Relaxed structures from a DFT study of CH3C(CH)NC(CH3)N adsorbed on Al/Ni-terminated NiAl(110)

They can include metastable forms and reference structures, such as a clean host or a free molecule. Learned potentials proposed many of the starting structures, and made any amorphous part.

A slab (Al32C5H7N2Ni32), relaxed in rev-vdW-DF2 with the first 32 atoms held:
78
Lattice="9.9787 0 0 -3.3262 9.408 0 0 0 25" pbc="T T F"
Ni 0 0 6
Al 2.495 0 6
Ni 4.989 0 6
Al 7.484 0 6
Al -0.832 2.352 6
Ni 1.663 2.352 6
Al 4.158 2.352 6
Ni 6.652 2.352 6
Ni -1.663 4.704 6
Al 0.832 4.704 6
Ni 3.326 4.704 6
Al 5.821 4.704 6
Al -2.495 7.056 6
Ni 0 7.056 6
Al 2.495 7.056 6
Ni 4.989 7.056 6
Al 0.832 1.176 8.037
Ni 3.326 1.176 8.037
Al 5.821 1.176 8.037
Ni 8.316 1.176 8.037
Ni 0 3.528 8.037
Al 2.495 3.528 8.037
Ni 4.989 3.528 8.037
Al 7.484 3.528 8.037
Al -0.832 5.88 8.037
Ni 1.663 5.88 8.037
Al 4.158 5.88 8.037
Ni 6.653 5.88 8.037
Ni -1.663 8.232 8.037
Al 0.832 8.232 8.037
Ni 3.326 8.232 8.037
Al 5.821 8.232 8.037
Al 2.508 0.021 10.041
Ni 5.006 0.001 10.01
Al -0.824 2.333 10.042
Al 4.162 2.349 10.044
Al 0.849 4.716 10.017
Ni 3.318 4.7 10.025
Al 5.815 4.684 10.039
Al 2.491 7.049 10.023
Ni 6.684 2.309 10.052
Ni 1.645 2.369 10.052
Ni -1.645 4.729 10.06
Ni -0.02 7.041 10.065
Al -2.495 7.055 10.078
Ni 4.996 7.052 10.064
Al 4.175 9.405 10.078
Ni 6.662 9.372 10.135
Ni 0.025 3.587 11.908
Ni 3.277 8.184 11.949
Ni 3.351 1.21 11.992
Ni 4.968 3.495 11.977
Ni 6.528 5.831 12.01
Ni 1.681 5.887 11.967
Ni -1.518 8.33 11.987
Ni 8.325 1.242 12.063
Al 7.446 3.536 12.07
Al 0.882 8.261 12.121
Al 0.861 1.223 12.205
Al 5.828 1.16 12.16
Al 2.498 3.54 12.175
Al -0.731 5.822 12.212
Al 4.119 5.851 12.172
Al 5.7 8.22 12.221
N -2.119 6.636 13.177
C 9.3 1.265 13.785
C -2.248 7.658 14.031
N 6.549 8.38 13.972
H 9.164 2.195 14.35
C 9.707 0.207 14.581
H -0.323 7.289 14.884
C -1.235 7.846 15.131
H -0.976 8.901 15.279
C -0.06 0.386 16.065
H -1.634 7.446 16.078
H 0.904 0.866 16.294
H 9.131 1.043 16.461
H 6.546 8.837 16.6

A slab (Al32C5H7N2Ni32), relaxed in rev-vdW-DF2 with the first 32 atoms held:
78
Lattice="9.9787 0 0 -3.3262 9.408 0 0 0 25" pbc="T T F"
Ni 0 0 6
Al 2.495 0 6
Ni 4.989 0 6
Al 7.484 0 6
Al -0.832 2.352 6
Ni 1.663 2.352 6
Al 4.158 2.352 6
Ni 6.652 2.352 6
Ni -1.663 4.704 6
Al 0.832 4.704 6
Ni 3.326 4.704 6
Al 5.821 4.704 6
Al -2.495 7.056 6
Ni 0 7.056 6
Al 2.495 7.056 6
Ni 4.989 7.056 6
Al 0.832 1.176 8.037
Ni 3.326 1.176 8.037
Al 5.821 1.176 8.037
Ni 8.316 1.176 8.037
Ni 0 3.528 8.037
Al 2.495 3.528 8.037
Ni 4.989 3.528 8.037
Al 7.484 3.528 8.037
Al -0.832 5.88 8.037
Ni 1.663 5.88 8.037
Al 4.158 5.88 8.037
Ni 6.653 5.88 8.037
Ni -1.663 8.232 8.037
Al 0.832 8.232 8.037
Ni 3.326 8.232 8.037
Al 5.821 8.232 8.037
Al -0.831 2.349 10.038
Al 4.17 2.365 10.044
Ni 6.682 2.353 10.031
Ni -1.65 4.681 10.023
Ni 3.319 4.729 10.021
Al 5.806 4.717 10.038
Al 7.479 7.034 10.025
Al 2.499 7.059 10.048
Ni 4.97 7.07 10.031
Ni 6.651 9.394 10.036
Al 7.496 0.025 10.086
Ni 1.657 2.32 10.091
Al 0.823 4.683 10.072
Ni 0.02 7.072 10.081
Al -0.81 9.394 10.08
Ni 1.653 9.394 10.089
Al 0.807 1.087 12.015
Ni 3.473 1.313 12.049
Ni 4.993 3.565 11.985
Ni 1.663 5.875 11.975
Ni 6.629 5.888 11.977
Ni -1.76 8.087 12.002
Ni 3.336 8.233 11.981
Al 5.894 1.207 12.136
Ni 8.37 1.323 12.121
Ni -0.086 3.465 12.077
Al 2.502 3.574 12.093
Al 7.409 3.602 12.095
Al -0.833 5.829 12.135
Al 5.779 8.224 12.138
Al 4.148 5.891 12.171
Al 0.932 8.171 12.255
N -0.452 9.064 13.15
C -0.745 2.317 13.705
N 1.237 1.073 13.866
C 2.509 0.586 14.057
H 8.504 2.843 14.338
C 0.351 1.877 14.496
H 4.367 0.522 15.11
C 3.333 0.841 15.288
H 3.329 1.9 15.573
C 0.505 2.278 15.935
H 1.293 3.041 16.043
H 2.933 0.251 16.131
H -0.43 2.709 16.313
H 0.783 1.42 16.563

A slab (Al32C5H7N2Ni32), relaxed in rev-vdW-DF2 with the first 32 atoms held:
78
Lattice="9.9787 0 0 -3.3262 9.408 0 0 0 25" pbc="T T F"
Ni 0 0 6
Al 2.495 0 6
Ni 4.989 0 6
Al 7.484 0 6
Al -0.832 2.352 6
Ni 1.663 2.352 6
Al 4.158 2.352 6
Ni 6.652 2.352 6
Ni -1.663 4.704 6
Al 0.832 4.704 6
Ni 3.326 4.704 6
Al 5.821 4.704 6
Al -2.495 7.056 6
Ni 0 7.056 6
Al 2.495 7.056 6
Ni 4.989 7.056 6
Al 0.832 1.176 8.037
Ni 3.326 1.176 8.037
Al 5.821 1.176 8.037
Ni 8.316 1.176 8.037
Ni 0 3.528 8.037
Al 2.495 3.528 8.037
Ni 4.989 3.528 8.037
Al 7.484 3.528 8.037
Al -0.832 5.88 8.037
Ni 1.663 5.88 8.037
Al 4.158 5.88 8.037
Ni 6.653 5.88 8.037
Ni -1.663 8.232 8.037
Al 0.832 8.232 8.037
Ni 3.326 8.232 8.037
Al 5.821 8.232 8.037
Al 7.477 0.021 10.034
Ni 9.969 0.023 10.021
Al 4.126 2.288 9.994
Al -0.83 2.367 10.035
Al 0.855 4.691 10.033
Al 2.516 7.048 10.015
Al -0.849 9.387 10.041
Ni 1.656 9.364 9.993
Ni 1.657 2.345 10.05
Ni 6.652 2.418 10.111
Ni -1.644 4.743 10.129
Ni 3.35 4.669 10.086
Al 5.846 4.738 10.117
Ni -0.018 7.034 10.067
Ni 5.031 7.049 10.102
Al -2.482 7.073 10.054
Ni 4.926 3.292 11.896
Ni 1.67 5.91 11.897
Ni 3.268 1.112 11.96
Ni 8.32 1.228 11.968
Ni 0.06 3.506 11.965
Ni 3.3 8.24 11.955
Ni -1.684 8.294 12.011
Al 5.822 1.097 12.095
Ni 6.651 6.168 12.118
Al 0.844 8.241 12.138
Al 5.755 8.374 12.128
Al 0.835 1.199 12.201
Al 7.563 3.531 12.201
Al 4.11 5.955 12.161
Al 2.529 3.582 12.331
Al -0.678 5.817 12.262
N 4.173 4.434 13.326
N 6.602 4.563 13.57
C -1.907 6.459 13.68
C 5.32 3.88 13.802
C 6.925 5.775 14.162
H -1.681 7.366 14.262
H 4.434 2.261 14.905
H 6.226 2.299 14.976
C 5.315 2.915 14.96
H 5.05 6.035 15.24
C 6.121 6.262 15.338
H 6.24 7.346 15.456
H 5.273 3.479 15.909
H 6.489 5.774 16.256

A slab (Al32C5H7N2Ni32), relaxed in rev-vdW-DF2 with the first 32 atoms held:
78
Lattice="9.9787 0 0 -3.3262 9.408 0 0 0 25" pbc="T T F"
Ni 0 0 6
Al 2.495 0 6
Ni 4.989 0 6
Al 7.484 0 6
Al -0.832 2.352 6
Ni 1.663 2.352 6
Al 4.158 2.352 6
Ni 6.652 2.352 6
Ni -1.663 4.704 6
Al 0.832 4.704 6
Ni 3.326 4.704 6
Al 5.821 4.704 6
Al -2.495 7.056 6
Ni 0 7.056 6
Al 2.495 7.056 6
Ni 4.989 7.056 6
Al 0.832 1.176 8.037
Ni 3.326 1.176 8.037
Al 5.821 1.176 8.037
Ni 8.316 1.176 8.037
Ni 0 3.528 8.037
Al 2.495 3.528 8.037
Ni 4.989 3.528 8.037
Al 7.484 3.528 8.037
Al -0.832 5.88 8.037
Ni 1.663 5.88 8.037
Al 4.158 5.88 8.037
Ni 6.653 5.88 8.037
Ni -1.663 8.232 8.037
Al 0.832 8.232 8.037
Ni 3.326 8.232 8.037
Al 5.821 8.232 8.037
Al 7.474 0.018 10.032
Ni 9.971 0.002 10.022
Ni 1.648 2.305 10.012
Al 9.134 2.341 10.015
Al 0.855 4.674 10.012
Al -2.453 7.089 10.029
Al 2.528 7.073 10.01
Ni 1.66 9.401 10.004
Al 4.151 2.339 10.067
Ni 6.635 2.403 10.135
Ni 3.356 4.718 10.077
Al 5.81 4.693 10.138
Ni 8.308 4.721 10.091
Ni 0.013 7.032 10.054
Ni 5.03 7.033 10.099
Al -0.847 9.367 10.082
Ni 0.037 3.431 11.918
Ni 1.735 5.904 11.876
Ni 3.297 1.102 11.979
Ni 8.309 1.207 11.974
Ni 6.657 6.1 11.966
Ni 3.315 8.25 11.961
Al 5.818 1.117 12.149
Ni 4.893 3.335 12.142
Al 2.458 3.482 12.076
Al -0.594 5.749 12.128
Al 0.874 8.226 12.129
Al 5.748 8.347 12.112
Al 0.832 1.143 12.192
Al 7.585 3.532 12.191
Ni -1.677 8.235 12.155
Al 4.138 5.942 12.261
N -1.728 6.592 13.328
N 6.887 4.695 13.59
C 4.429 4.605 13.719
C 7.212 6.003 13.958
C 5.669 4.06 14.066
H 3.594 4.282 14.361
H 6.745 2.45 15.046
H 6.638 7.741 15.056
C 5.885 3.116 15.222
C 6.575 6.65 15.155
H 5.531 6.348 15.3
H 4.992 2.501 15.396
H 7.156 6.36 16.048
H 6.101 3.691 16.141

A slab (Al32C5H7N2Ni32), relaxed in rev-vdW-DF2 with the first 32 atoms held:
78
Lattice="9.9787 0 0 -3.3262 9.408 0 0 0 25" pbc="T T F"
Ni 0 0 6
Al 2.495 0 6
Ni 4.989 0 6
Al 7.484 0 6
Al -0.832 2.352 6
Ni 1.663 2.352 6
Al 4.158 2.352 6
Ni 6.652 2.352 6
Ni -1.663 4.704 6
Al 0.832 4.704 6
Ni 3.326 4.704 6
Al 5.821 4.704 6
Al -2.495 7.056 6
Ni 0 7.056 6
Al 2.495 7.056 6
Ni 4.989 7.056 6
Al 0.832 1.176 8.037
Ni 3.326 1.176 8.037
Al 5.821 1.176 8.037
Ni 8.316 1.176 8.037
Ni 0 3.528 8.037
Al 2.495 3.528 8.037
Ni 4.989 3.528 8.037
Al 7.484 3.528 8.037
Al -0.832 5.88 8.037
Ni 1.663 5.88 8.037
Al 4.158 5.88 8.037
Ni 6.653 5.88 8.037
Ni -1.663 8.232 8.037
Al 0.832 8.232 8.037
Ni 3.326 8.232 8.037
Al 5.821 8.232 8.037
Al -2.489 7.047 10.043
Ni 0.008 7.044 10.011
Al 2.509 7.066 10.012
Ni 5 7.065 10.024
Al -0.841 9.381 10.028
Al 4.161 9.391 10.02
Ni 5.014 0.017 10.057
Ni 9.965 0.011 10.06
Ni 1.681 2.332 10.096
Ni 6.625 2.332 10.075
Al -0.816 2.352 10.059
Al 4.162 2.356 10.061
Ni -1.621 4.683 10.06
Al 0.823 4.693 10.077
Ni 3.332 4.695 10.071
Al 5.836 4.71 10.061
Ni 3.284 1.078 11.938
Ni 8.284 1.116 11.922
Ni 1.702 5.985 11.928
Ni 5.056 3.601 12.034
Ni 6.691 5.914 11.988
Ni -1.672 8.198 11.978
Ni 3.33 8.218 11.966
Ni -0.076 3.494 12.107
Al 7.484 3.551 12.102
Al 2.401 3.656 12.094
Al 4.191 5.916 12.142
Al 0.819 8.214 12.13
Al 0.835 1.126 12.232
Al 5.92 1.104 12.231
Al -0.8 5.881 12.162
Al 5.823 8.22 12.179
N 4.55 1.934 13.204
C 0.42 2.525 13.782
N 2.706 3.149 13.9
C 4.078 2.804 14.078
H -0.427 2.197 14.396
C 1.633 2.587 14.502
H 5.91 3.155 15.138
C 4.829 3.274 15.287
H 4.602 4.327 15.503
H 2.536 1.153 15.822
C 1.781 1.956 15.858
H 0.832 1.519 16.189
H 4.533 2.678 16.168
H 2.114 2.696 16.602
